Relaxed structures from a DFT study of Mo on Cu's site at the coherent twin boundary on (111) in Cu (Fm-3m)

They can include metastable forms and reference structures, such as a clean host or a free molecule. Learned potentials proposed many of the starting structures, and made any amorphous part.

A guest at one site (Cu191Mo), relaxed in r2SCAN:
192
Lattice="7.5852 -4.3793 0 0 8.7586 0 0 0 33.0426" pbc="T T T"
Cu 7.584 -2.918 2.045
Cu 3.792 -0.732 2.045
Cu 6.314 -0.726 2.039
Cu 2.528 1.46 2.034
Cu 5.058 1.461 2.045
Cu 1.263 3.65 2.045
Cu 3.794 3.65 2.045
Cu 6.328 3.653 2.039
Cu 2.528 5.831 2.039
Cu 1.265 8.027 2.045
Cu 5.057 -2.92 2.05
Cu 0 5.839 2.05
Cu 6.327 -3.646 4.115
Cu 5.051 -1.456 4.115
Cu 7.571 -1.452 4.095
Cu 1.264 0.73 4.094
Cu 3.793 0.73 4.094
Cu 6.315 0.733 4.115
Cu 2.528 2.92 4.094
Cu 5.071 2.927 4.095
Cu 1.265 5.102 4.115
Cu 3.792 5.102 4.115
Cu 0.006 7.303 4.115
Cu 2.528 7.283 4.095
Cu 2.528 -0.023 6.136
Cu 1.244 2.201 6.136
Cu 3.813 2.201 6.136
Cu 6.309 -2.179 6.174
Cu 0.015 0.008 6.187
Cu 5.042 0.008 6.187
Cu 7.57 0.005 6.174
Cu 6.333 2.201 6.174
Cu 2.528 4.362 6.187
Cu 5.072 4.384 6.174
Cu 1.268 6.553 6.174
Cu 3.789 6.553 6.174
Cu 5.057 -2.92 8.255
Cu 7.547 -2.9 8.255
Cu 3.795 -0.773 8.255
Cu 6.304 -0.72 8.255
Mo 2.528 1.46 8.255
Cu 5.095 1.479 8.255
Cu 1.228 3.673 8.255
Cu 3.828 3.673 8.255
Cu 6.338 3.659 8.255
Cu 0 5.839 8.255
Cu 2.528 5.819 8.255
Cu 1.262 7.986 8.255
Cu 6.309 -2.179 10.336
Cu 0.015 0.008 10.323
Cu 5.042 0.008 10.323
Cu 7.57 0.005 10.336
Cu 6.333 2.201 10.336
Cu 2.528 4.362 10.323
Cu 5.072 4.384 10.336
Cu 1.268 6.553 10.336
Cu 3.789 6.553 10.336
Cu 2.528 -0.023 10.374
Cu 1.244 2.201 10.374
Cu 3.813 2.201 10.374
Cu 6.327 -3.646 12.395
Cu 5.051 -1.456 12.395
Cu 7.571 -1.452 12.416
Cu 1.264 0.73 12.416
Cu 3.793 0.73 12.416
Cu 6.315 0.733 12.395
Cu 2.528 2.92 12.416
Cu 5.071 2.927 12.416
Cu 1.265 5.102 12.395
Cu 3.792 5.102 12.395
Cu 0.006 7.303 12.395
Cu 2.528 7.283 12.416
Cu 5.057 -2.92 14.46
Cu 7.584 -2.918 14.465
Cu 3.792 -0.732 14.465
Cu 6.314 -0.726 14.471
Cu 2.528 1.46 14.476
Cu 5.058 1.461 14.465
Cu 1.263 3.65 14.465
Cu 3.794 3.65 14.465
Cu 6.328 3.653 14.471
Cu 0 5.839 14.46
Cu 2.528 5.831 14.471
Cu 1.265 8.027 14.465
Cu 3.793 -2.189 16.526
Cu 6.321 -2.19 16.526
Cu 0.003 0.002 16.529
Cu 2.528 -0.002 16.529
Cu 5.054 0.002 16.529
Cu 1.263 2.191 16.529
Cu 3.794 2.191 16.529
Cu 6.321 2.189 16.526
Cu 0.001 4.379 16.526
Cu 2.528 4.376 16.529
Cu 5.056 4.379 16.526
Cu 1.264 6.57 16.526
Cu 5.058 -1.459 18.587
Cu 7.584 -1.459 18.592
Cu 1.266 0.731 18.59
Cu 3.791 0.731 18.59
Cu 6.321 0.728 18.587
Cu 2.528 2.918 18.59
Cu 5.058 2.92 18.592
Cu 7.584 2.92 18.587
Cu 1.266 5.11 18.587
Cu 3.791 5.11 18.587
Cu 6.321 5.107 18.587
Cu 2.528 7.298 18.592
Cu 5.057 -2.92 20.647
Cu 1.263 -0.73 20.649
Cu 3.793 -0.73 20.649
Cu 0 1.459 20.649
Cu 5.057 1.459 20.649
Cu 1.265 3.65 20.649
Cu 3.792 3.65 20.649
Cu 0 5.839 20.647
Cu 6.32 -0.729 20.653
Cu 2.528 1.46 20.654
Cu 6.322 3.65 20.653
Cu 2.528 5.838 20.653
Cu 3.794 -2.19 22.71
Cu 6.32 -2.191 22.71
Cu 0.001 0.001 22.712
Cu 2.528 -0.001 22.711
Cu 5.056 0.001 22.712
Cu 1.263 2.19 22.711
Cu 3.794 2.19 22.711
Cu 6.322 2.189 22.71
Cu 0 4.381 22.71
Cu 2.528 4.378 22.712
Cu 5.056 4.381 22.71
Cu 1.263 6.569 22.71
Cu 6.321 -3.65 24.776
Cu 5.057 -1.46 24.776
Cu 7.584 -1.459 24.776
Cu 1.265 0.73 24.776
Cu 3.792 0.73 24.776
Cu 6.321 0.729 24.776
Cu 2.528 2.918 24.776
Cu 5.058 2.92 24.776
Cu 1.265 5.11 24.776
Cu 3.792 5.11 24.776
Cu -0.001 7.299 24.776
Cu 2.528 7.297 24.776
Cu 3.794 -2.19 26.843
Cu 6.32 -2.191 26.843
Cu 0.001 0.001 26.841
Cu 2.528 -0.001 26.842
Cu 5.056 0.001 26.841
Cu 1.263 2.19 26.842
Cu 3.794 2.19 26.842
Cu 6.322 2.189 26.843
Cu 0 4.381 26.843
Cu 2.528 4.378 26.841
Cu 5.056 4.381 26.843
Cu 1.263 6.569 26.843
Cu 5.057 -2.92 28.906
Cu 1.263 -0.73 28.903
Cu 3.793 -0.73 28.903
Cu 6.32 -0.729 28.899
Cu 0 1.459 28.903
Cu 2.528 1.46 28.899
Cu 5.057 1.459 28.903
Cu 1.265 3.65 28.903
Cu 3.792 3.65 28.903
Cu 6.322 3.65 28.899
Cu 0 5.839 28.906
Cu 2.528 5.838 28.899
Cu 5.058 -1.459 30.965
Cu 7.584 -1.459 30.961
Cu 1.266 0.731 30.962
Cu 3.791 0.731 30.962
Cu 6.321 0.728 30.965
Cu 2.528 2.918 30.962
Cu 5.058 2.92 30.961
Cu 7.584 2.92 30.965
Cu 1.266 5.11 30.965
Cu 3.791 5.11 30.965
Cu 6.321 5.107 30.965
Cu 2.528 7.298 30.961
Cu 3.793 -2.189 33.026
Cu 6.321 -2.19 33.026
Cu 0.003 0.002 33.023
Cu 2.528 -0.002 33.023
Cu 5.054 0.002 33.023
Cu 1.263 2.191 33.023
Cu 3.794 2.191 33.023
Cu 6.321 2.189 33.026
Cu 0.001 4.379 33.026
Cu 2.528 4.376 33.023
Cu 5.056 4.379 33.026
Cu 1.264 6.57 33.026

A guest at one site (Cu191Mo), relaxed in r2SCAN:
192
Lattice="7.5852 -4.3793 0 0 8.7586 0 0 0 33.0426" pbc="T T T"
Cu 5.044 -2.912 2.034
Cu 1.264 -0.73 2.037
Cu 3.788 -0.727 2.049
Cu 6.321 -0.735 2.049
Cu 0 1.46 2.037
Cu 2.542 1.467 2.034
Cu 5.061 1.462 2.049
Cu 1.264 3.644 2.049
Cu 6.321 3.649 2.037
Cu 3.797 3.652 2.049
Cu 0 5.824 2.034
Cu 2.524 5.841 2.049
Cu 6.3 -3.637 4.081
Cu 2.521 -1.456 4.118
Cu 5.046 -1.454 4.112
Cu 1.285 0.742 4.081
Cu 3.803 0.737 4.112
Cu 6.322 0.718 4.112
Cu 0 2.911 4.118
Cu 2.539 2.925 4.112
Cu 5.064 2.924 4.118
Cu 1.263 5.097 4.112
Cu 3.782 5.116 4.112
Cu 0 7.274 4.081
Cu 3.792 -2.189 6.186
Cu 6.3 -2.156 6.187
Mo 0 0 6.189
Cu 2.567 0.001 6.187
Cu 5.057 0 6.185
Cu 1.285 2.223 6.187
Cu 3.794 2.19 6.186
Cu 6.303 2.155 6.187
Cu 0 4.378 6.186
Cu 2.528 4.379 6.185
Cu 5.018 4.381 6.187
Cu 1.283 6.535 6.187
Cu 5.062 -2.923 8.264
Cu 1.285 -0.742 8.295
Cu 3.802 -0.735 8.265
Cu 6.321 -0.719 8.265
Cu 0 1.484 8.295
Cu 2.523 1.457 8.264
Cu 5.048 1.454 8.265
Cu 3.784 3.644 8.265
Cu 6.3 3.637 8.295
Cu 1.264 3.66 8.265
Cu 0 5.846 8.264
Cu 2.537 5.834 8.265
Cu 3.79 -2.188 10.33
Cu 6.316 -2.184 10.348
Cu 0 0 10.34
Cu 2.536 0.002 10.348
Cu 5.057 0 10.331
Cu 1.27 2.195 10.348
Cu 3.795 2.191 10.33
Cu 6.319 2.182 10.348
Cu 0 4.376 10.33
Cu 2.528 4.379 10.331
Cu 5.049 4.381 10.348
Cu 1.266 6.561 10.348
Cu 6.321 -3.649 12.401
Cu 2.527 -1.459 12.403
Cu 5.052 -1.458 12.4
Cu 1.265 0.73 12.401
Cu 3.797 0.733 12.4
Cu 6.322 0.724 12.4
Cu 0 2.918 12.403
Cu 2.534 2.922 12.4
Cu 5.058 2.92 12.403
Cu 1.264 5.104 12.4
Cu 3.788 5.113 12.4
Cu 0 7.298 12.401
Cu 5.057 -2.92 14.461
Cu 1.264 -0.73 14.463
Cu 3.791 -0.728 14.463
Cu 6.32 -0.733 14.463
Cu 0 1.46 14.463
Cu 2.528 1.46 14.461
Cu 5.06 1.46 14.463
Cu 1.265 3.647 14.463
Cu 6.321 3.649 14.463
Cu 3.794 3.652 14.463
Cu 0 5.839 14.461
Cu 2.526 5.839 14.463
Cu 3.792 -2.19 16.523
Cu 6.321 -2.191 16.526
Cu 0 0 16.522
Cu 2.527 0 16.526
Cu 5.057 0 16.522
Cu 1.264 2.189 16.526
Cu 3.793 2.19 16.523
Cu 6.322 2.19 16.526
Cu 0 4.379 16.523
Cu 2.528 4.379 16.522
Cu 5.058 4.379 16.526
Cu 1.264 6.57 16.526
Cu 6.322 -3.65 18.586
Cu 2.528 -1.46 18.586
Cu 5.057 -1.459 18.585
Cu 1.263 0.729 18.586
Cu 3.793 0.729 18.585
Cu 6.32 0.73 18.585
Cu 0 2.919 18.586
Cu 2.528 2.92 18.585
Cu 5.057 2.92 18.586
Cu 1.265 5.109 18.585
Cu 3.792 5.108 18.585
Cu 0 7.3 18.586
Cu 5.058 -2.92 20.645
Cu 1.265 -0.73 20.648
Cu 3.793 -0.73 20.647
Cu 6.32 -0.729 20.647
Cu 0 1.46 20.648
Cu 2.527 1.459 20.645
Cu 5.057 1.459 20.647
Cu 1.265 3.65 20.647
Cu 3.792 3.65 20.647
Cu 6.32 3.649 20.648
Cu 0 5.84 20.645
Cu 2.529 5.838 20.647
Cu 3.793 -2.19 22.707
Cu 6.32 -2.189 22.707
Cu 0 0 22.709
Cu 2.529 0 22.707
Cu 5.057 0 22.708
Cu 1.265 2.19 22.707
Cu 3.792 2.189 22.707
Cu 6.321 2.189 22.707
Cu 0 4.38 22.707
Cu 2.528 4.379 22.708
Cu 5.056 4.38 22.707
Cu 1.264 6.568 22.707
Cu 6.32 -3.649 24.774
Cu 2.528 -1.459 24.773
Cu 5.057 -1.459 24.774
Cu 1.265 0.73 24.774
Cu 3.793 0.729 24.774
Cu 6.32 0.73 24.774
Cu 0 2.919 24.773
Cu 2.528 2.921 24.774
Cu 5.058 2.92 24.773
Cu 1.265 5.109 24.774
Cu 3.792 5.108 24.774
Cu 0 7.298 24.774
Cu 3.792 -2.189 26.837
Cu 6.321 -2.189 26.841
Cu 0 0 26.836
Cu 2.529 -0.001 26.841
Cu 5.057 0 26.843
Cu 1.264 2.19 26.841
Cu 3.793 2.19 26.837
Cu 6.32 2.19 26.841
Cu 0 4.379 26.837
Cu 2.528 4.379 26.843
Cu 5.056 4.379 26.841
Cu 1.265 6.569 26.841
Cu 5.056 -2.919 28.898
Cu 1.262 -0.729 28.899
Cu 3.793 -0.732 28.902
Cu 6.322 -0.729 28.902
Cu 0 1.458 28.899
Cu 2.529 1.46 28.898
Cu 5.055 1.461 28.902
Cu 3.792 3.648 28.902
Cu 1.263 3.65 28.902
Cu 6.323 3.65 28.899
Cu 0 5.839 28.898
Cu 2.53 5.84 28.902
Cu 6.32 -3.649 30.961
Cu 2.525 -1.458 30.96
Cu 5.058 -1.46 30.963
Cu 1.265 0.731 30.961
Cu 3.792 0.729 30.963
Cu 6.321 0.731 30.963
Cu 0 2.916 30.96
Cu 2.527 2.919 30.963
Cu 5.06 2.921 30.96
Cu 1.264 5.11 30.963
Cu 3.793 5.109 30.963
Cu 0 7.297 30.961
Cu 3.786 -2.186 33.018
Cu 6.32 -2.19 33.026
Cu 0 0 33.016
Cu 2.529 0.001 33.026
Cu 5.057 0 33.027
Cu 1.265 2.189 33.026
Cu 3.799 2.193 33.018
Cu 6.322 2.189 33.026
Cu 0 4.372 33.018
Cu 2.528 4.379 33.027
Cu 5.056 4.38 33.026
Cu 1.263 6.568 33.026

A guest at one site (Cu191Mo), relaxed in r2SCAN:
192
Lattice="7.5852 -4.3793 0 0 8.7586 0 0 0 33.0426" pbc="T T T"
Cu 5.047 -2.913 2.048
Cu 7.564 -2.907 2.017
Cu 6.31 -0.725 2.048
Cu 2.55 1.472 2.017
Cu 5.067 1.467 2.048
Cu 3.804 3.655 2.048
Cu 0.001 5.827 2.048
Cu 2.527 5.827 2.048
Cu 1.264 8.004 2.017
Cu 3.785 -0.726 2.055
Cu 1.264 3.641 2.055
Cu 6.329 3.654 2.055
Cu 5.056 -1.459 4.123
Cu 7.565 -1.426 4.123
Mo 1.264 0.73 4.123
Cu 3.832 0.73 4.123
Cu 6.321 0.73 4.123
Cu 5.058 2.92 4.123
Cu 7.566 2.885 4.123
Cu 2.549 2.953 4.123
Cu 1.264 5.108 4.123
Cu 3.793 5.109 4.123
Cu 6.281 5.11 4.123
Cu 2.548 7.264 4.123
Cu 3.804 -2.195 6.198
Cu 6.328 -2.194 6.191
Cu 2.549 -0.012 6.227
Cu 5.067 -0.007 6.198
Cu 1.264 2.214 6.227
Cu 3.786 2.186 6.191
Cu 6.31 2.184 6.198
Cu 0.001 4.391 6.198
Cu 2.527 4.391 6.198
Cu 5.047 4.372 6.198
Cu 7.564 4.367 6.227
Cu 1.264 6.577 6.191
Cu 5.061 -2.922 8.266
Cu 1.264 -0.729 8.275
Cu 3.805 -0.737 8.281
Cu 6.325 -0.732 8.266
Cu 0.001 1.459 8.275
Cu 2.528 1.459 8.275
Cu 5.053 1.457 8.266
Cu 3.789 3.647 8.266
Cu 6.308 3.642 8.281
Cu 1.264 3.664 8.281
Cu 0 5.843 8.266
Cu 2.529 5.843 8.266
Cu 6.319 -2.189 10.335
Cu 2.529 -0.001 10.338
Cu 5.061 0.001 10.34
Cu 7.582 0.003 10.34
Cu 1.264 2.191 10.338
Cu 3.794 2.191 10.335
Cu 6.32 2.185 10.34
Cu 2.532 4.383 10.34
Cu 5.052 4.38 10.34
Cu 7.584 4.379 10.338
Cu 1.264 6.567 10.335
Cu 3.794 6.564 10.34
Cu 6.321 -3.649 12.398
Cu 2.528 -1.46 12.398
Cu 5.056 -1.459 12.396
Cu 1.264 0.73 12.398
Cu 3.793 0.731 12.398
Cu 6.321 0.73 12.406
Cu -0.001 2.919 12.398
Cu 2.529 2.919 12.398
Cu 5.057 2.92 12.396
Cu 1.264 5.109 12.396
Cu 3.793 5.109 12.406
Cu 0.001 7.299 12.398
Cu 5.058 -2.918 14.461
Cu 1.264 -0.729 14.46
Cu 3.793 -0.73 14.46
Cu 6.32 -0.731 14.461
Cu 0.001 1.459 14.46
Cu 2.528 1.459 14.46
Cu 5.056 1.461 14.461
Cu 1.264 3.649 14.46
Cu 3.793 3.648 14.461
Cu 6.321 3.649 14.46
Cu 0.002 5.839 14.461
Cu 2.527 5.839 14.461
Cu 6.322 -2.19 16.523
Cu 0 0 16.521
Cu 2.529 0 16.521
Cu 5.057 0.001 16.521
Cu 7.584 0 16.521
Cu 1.264 2.19 16.521
Cu 3.792 2.189 16.523
Cu 6.321 2.189 16.521
Cu 2.529 4.379 16.521
Cu 5.056 4.38 16.521
Cu 1.264 6.57 16.523
Cu 3.792 6.568 16.521
Cu 6.321 -3.65 18.583
Cu 2.528 -1.459 18.583
Cu 5.057 -1.46 18.58
Cu 1.264 0.73 18.583
Cu 3.792 0.73 18.583
Cu 6.321 0.73 18.585
Cu 0 2.919 18.583
Cu 2.528 2.919 18.583
Cu 5.057 2.919 18.58
Cu 1.264 5.109 18.58
Cu 3.793 5.109 18.585
Cu 0 7.299 18.583
Cu 5.057 -2.919 20.644
Cu 1.264 -0.73 20.644
Cu 3.794 -0.731 20.643
Cu 6.32 -0.73 20.644
Cu 0 1.46 20.644
Cu 2.529 1.46 20.644
Cu 5.057 1.461 20.644
Cu 3.793 3.649 20.644
Cu 6.32 3.649 20.643
Cu 1.264 3.651 20.643
Cu 0.001 5.839 20.644
Cu 2.528 5.839 20.644
Cu 6.322 -2.19 22.706
Cu 2.53 -0.001 22.703
Cu 5.057 0.001 22.704
Cu 7.584 0 22.704
Cu 1.264 2.191 22.703
Cu 3.791 2.189 22.706
Cu 6.322 2.189 22.704
Cu 2.53 4.379 22.704
Cu 5.056 4.38 22.704
Cu 7.584 4.379 22.703
Cu 1.264 6.57 22.706
Cu 3.792 6.568 22.704
Cu 6.321 -3.65 24.772
Cu 2.529 -1.46 24.772
Cu 5.056 -1.459 24.767
Cu 1.264 0.73 24.766
Cu 3.793 0.729 24.772
Cu 6.321 0.73 24.773
Cu 0 2.92 24.772
Cu 2.528 2.92 24.772
Cu 5.057 2.92 24.767
Cu 1.264 5.108 24.767
Cu 3.793 5.109 24.773
Cu -0.001 7.299 24.772
Cu 3.794 -2.189 26.838
Cu 6.321 -2.189 26.835
Cu 0.002 0.001 26.835
Cu 2.527 0.001 26.835
Cu 5.057 -0.002 26.838
Cu 1.264 2.188 26.835
Cu 3.793 2.19 26.835
Cu 6.319 2.19 26.838
Cu 0.001 4.38 26.838
Cu 2.527 4.38 26.838
Cu 5.057 4.378 26.838
Cu 1.264 6.568 26.835
Cu 5.058 -2.92 28.898
Cu 7.584 -2.919 28.896
Cu 3.789 -0.728 28.895
Cu 6.322 -0.73 28.898
Cu 2.53 1.46 28.896
Cu 5.056 1.459 28.898
Cu 1.264 3.646 28.895
Cu 3.791 3.649 28.898
Cu 6.324 3.651 28.895
Cu 0 5.84 28.898
Cu 2.529 5.84 28.898
Cu 1.264 8.027 28.896
Cu 6.32 -3.648 30.961
Cu 5.05 -1.456 30.953
Cu 7.584 -1.46 30.961
Cu 1.264 0.73 30.952
Cu 3.793 0.731 30.961
Cu 6.321 0.73 30.962
Cu 2.53 2.919 30.961
Cu 5.063 2.923 30.953
Cu 1.264 5.102 30.953
Cu 3.793 5.109 30.962
Cu 0.001 7.298 30.961
Cu 2.528 7.298 30.961
Cu 3.788 -2.187 33.027
Cu 6.308 -2.182 33.011
Cu 0 0 33.015
Cu 2.528 0 33.015
Cu 5.052 0.003 33.027
Cu 1.264 2.189 33.015
Cu 3.806 2.197 33.011
Cu 6.326 2.192 33.027
Cu 0 4.374 33.027
Cu 2.529 4.374 33.027
Cu 5.061 4.382 33.027
Cu 1.264 6.553 33.011

A guest at one site (Cu191Mo), relaxed in r2SCAN:
192
Lattice="7.5852 -4.3793 0 0 8.7586 0 0 0 33.0426" pbc="T T T"
Cu 5.057 -2.92 2.059
Cu 7.546 -2.919 2.059
Cu 3.812 -0.764 2.059
Cu 6.321 -0.73 2.059
Mo 2.528 1.46 2.058
Cu 5.096 1.46 2.059
Cu 6.321 3.65 2.059
Cu 1.244 3.683 2.059
Cu 3.812 3.683 2.059
Cu 0 5.839 2.059
Cu 2.528 5.839 2.059
Cu 1.245 7.994 2.059
Cu 2.528 -1.452 4.127
Cu 5.068 -1.465 4.134
Cu 6.331 0.723 4.134
Cu 0.007 2.915 4.127
Cu 5.05 2.915 4.127
Cu 7.574 2.914 4.134
Cu 1.265 5.121 4.134
Cu 3.792 5.121 4.134
Cu 6.311 5.102 4.134
Cu 1.243 0.718 4.164
Cu 3.814 0.718 4.164
Cu 2.528 2.944 4.164
Cu 3.793 -2.185 6.197
Cu 6.325 -2.192 6.197
Cu 2.528 0 6.207
Cu 5.07 -0.008 6.212
Cu 1.264 2.19 6.207
Cu 3.792 2.19 6.207
Cu 6.317 2.187 6.197
Cu 0.005 4.377 6.197
Cu 2.528 4.395 6.212
Cu 5.052 4.377 6.197
Cu 7.572 4.372 6.212
Cu 1.264 6.574 6.197
Cu 5.057 -2.92 8.268
Cu 1.263 -0.73 8.266
Cu 3.794 -0.73 8.266
Cu 6.328 -0.734 8.276
Cu -0.001 1.458 8.266
Cu 2.528 1.46 8.275
Cu 5.057 1.458 8.266
Cu 6.314 3.646 8.276
Cu 1.265 3.651 8.266
Cu 3.792 3.651 8.266
Cu 0 5.839 8.268
Cu 2.528 5.847 8.276
Cu 3.794 -2.187 10.338
Cu 6.323 -2.192 10.338
Cu 0 0 10.332
Cu 2.528 -0.002 10.334
Cu 5.057 0 10.332
Cu 1.263 2.19 10.334
Cu 3.794 2.19 10.334
Cu 6.319 2.187 10.338
Cu 0.003 4.379 10.338
Cu 2.528 4.38 10.332
Cu 5.054 4.379 10.338
Cu 1.263 6.572 10.338
Cu 2.528 -1.459 12.398
Cu 5.059 -1.458 12.396
Cu 1.264 0.73 12.394
Cu 3.793 0.73 12.394
Cu 6.321 0.727 12.396
Cu 0 2.919 12.398
Cu 2.528 2.92 12.394
Cu 5.056 2.919 12.398
Cu 7.583 2.921 12.396
Cu 1.266 5.11 12.396
Cu 3.79 5.11 12.396
Cu 6.321 5.107 12.396
Cu 5.057 -2.92 14.455
Cu 1.264 -0.729 14.456
Cu 3.793 -0.729 14.456
Cu 6.321 -0.73 14.462
Cu 0 1.459 14.456
Cu 2.528 1.46 14.458
Cu 5.057 1.459 14.456
Cu 1.265 3.649 14.456
Cu 3.792 3.649 14.456
Cu 6.321 3.649 14.462
Cu 0 5.839 14.455
Cu 2.528 5.84 14.462
Cu 3.794 -2.189 16.519
Cu 6.321 -2.191 16.519
Cu 0.001 0 16.518
Cu 2.528 -0.001 16.519
Cu 5.056 0 16.518
Cu 1.263 2.19 16.519
Cu 3.794 2.19 16.519
Cu 6.321 2.188 16.519
Cu 0.001 4.38 16.519
Cu 2.528 4.378 16.518
Cu 5.056 4.38 16.519
Cu 1.263 6.569 16.519
Cu 5.058 -1.459 18.58
Cu 7.584 -1.459 18.58
Cu 1.264 0.73 18.579
Cu 3.793 0.73 18.579
Cu 6.321 0.729 18.58
Cu 2.528 2.92 18.579
Cu 5.058 2.92 18.58
Cu 7.584 2.92 18.58
Cu 1.265 5.11 18.58
Cu 3.792 5.11 18.58
Cu 6.321 5.108 18.58
Cu 2.528 7.298 18.58
Cu 5.057 -2.92 20.638
Cu 1.264 -0.73 20.64
Cu 3.793 -0.73 20.64
Cu 6.32 -0.73 20.644
Cu 0 1.46 20.64
Cu 2.528 1.46 20.64
Cu 5.057 1.46 20.64
Cu 1.264 3.649 20.64
Cu 3.792 3.649 20.64
Cu 6.322 3.65 20.644
Cu 0 5.839 20.638
Cu 2.528 5.838 20.644
Cu 3.794 -2.189 22.702
Cu 6.32 -2.191 22.702
Cu 0.001 0 22.702
Cu 2.528 0 22.7
Cu 5.056 0 22.702
Cu 1.264 2.189 22.7
Cu 3.792 2.189 22.7
Cu 6.322 2.188 22.702
Cu 0.001 4.381 22.702
Cu 2.528 4.379 22.702
Cu 5.056 4.381 22.702
Cu 1.263 6.569 22.702
Cu 2.528 -1.46 24.765
Cu 5.058 -1.459 24.769
Cu 1.266 0.731 24.766
Cu 3.791 0.731 24.766
Cu 6.321 0.728 24.769
Cu 0 2.92 24.765
Cu 2.528 2.917 24.766
Cu 5.057 2.92 24.765
Cu 7.583 2.92 24.769
Cu 1.266 5.11 24.769
Cu 3.791 5.11 24.769
Cu 6.321 5.107 24.769
Cu 3.793 -2.188 26.835
Cu 6.322 -2.19 26.835
Cu 0.003 0.002 26.832
Cu 2.528 -0.001 26.833
Cu 5.054 0.002 26.832
Cu 1.263 2.19 26.833
Cu 3.794 2.19 26.833
Cu 6.32 2.189 26.835
Cu 0.001 4.379 26.835
Cu 2.528 4.376 26.832
Cu 5.056 4.379 26.835
Cu 1.264 6.57 26.835
Cu 5.057 -2.92 28.898
Cu 1.265 -0.731 28.897
Cu 3.792 -0.731 28.897
Cu 6.315 -0.726 28.888
Cu 0 1.461 28.897
Cu 2.528 1.46 28.888
Cu 5.057 1.461 28.897
Cu 1.263 3.649 28.897
Cu 3.794 3.649 28.897
Cu 6.327 3.653 28.888
Cu 0 5.839 28.898
Cu 2.528 5.832 28.888
Cu 7.572 -1.452 30.947
Cu 5.07 2.927 30.947
Cu 2.528 7.283 30.947
Cu 6.325 -3.647 30.963
Cu 5.052 -1.457 30.963
Cu 1.264 0.73 30.951
Cu 3.792 0.73 30.951
Cu 6.317 0.733 30.963
Cu 2.528 2.919 30.951
Cu 1.264 5.104 30.963
Cu 3.793 5.104 30.963
Cu 0.005 7.301 30.963
Cu 6.311 -2.183 33.026
Cu 0.008 0.004 33.033
Cu 2.528 -0.025 32.995
Cu 5.049 0.004 33.033
Cu 7.574 0.005 33.026
Cu 1.243 2.202 32.995
Cu 3.814 2.202 32.995
Cu 6.331 2.197 33.026
Cu 2.528 4.371 33.033
Cu 5.068 4.385 33.026
Cu 1.265 6.557 33.026
Cu 3.792 6.557 33.026
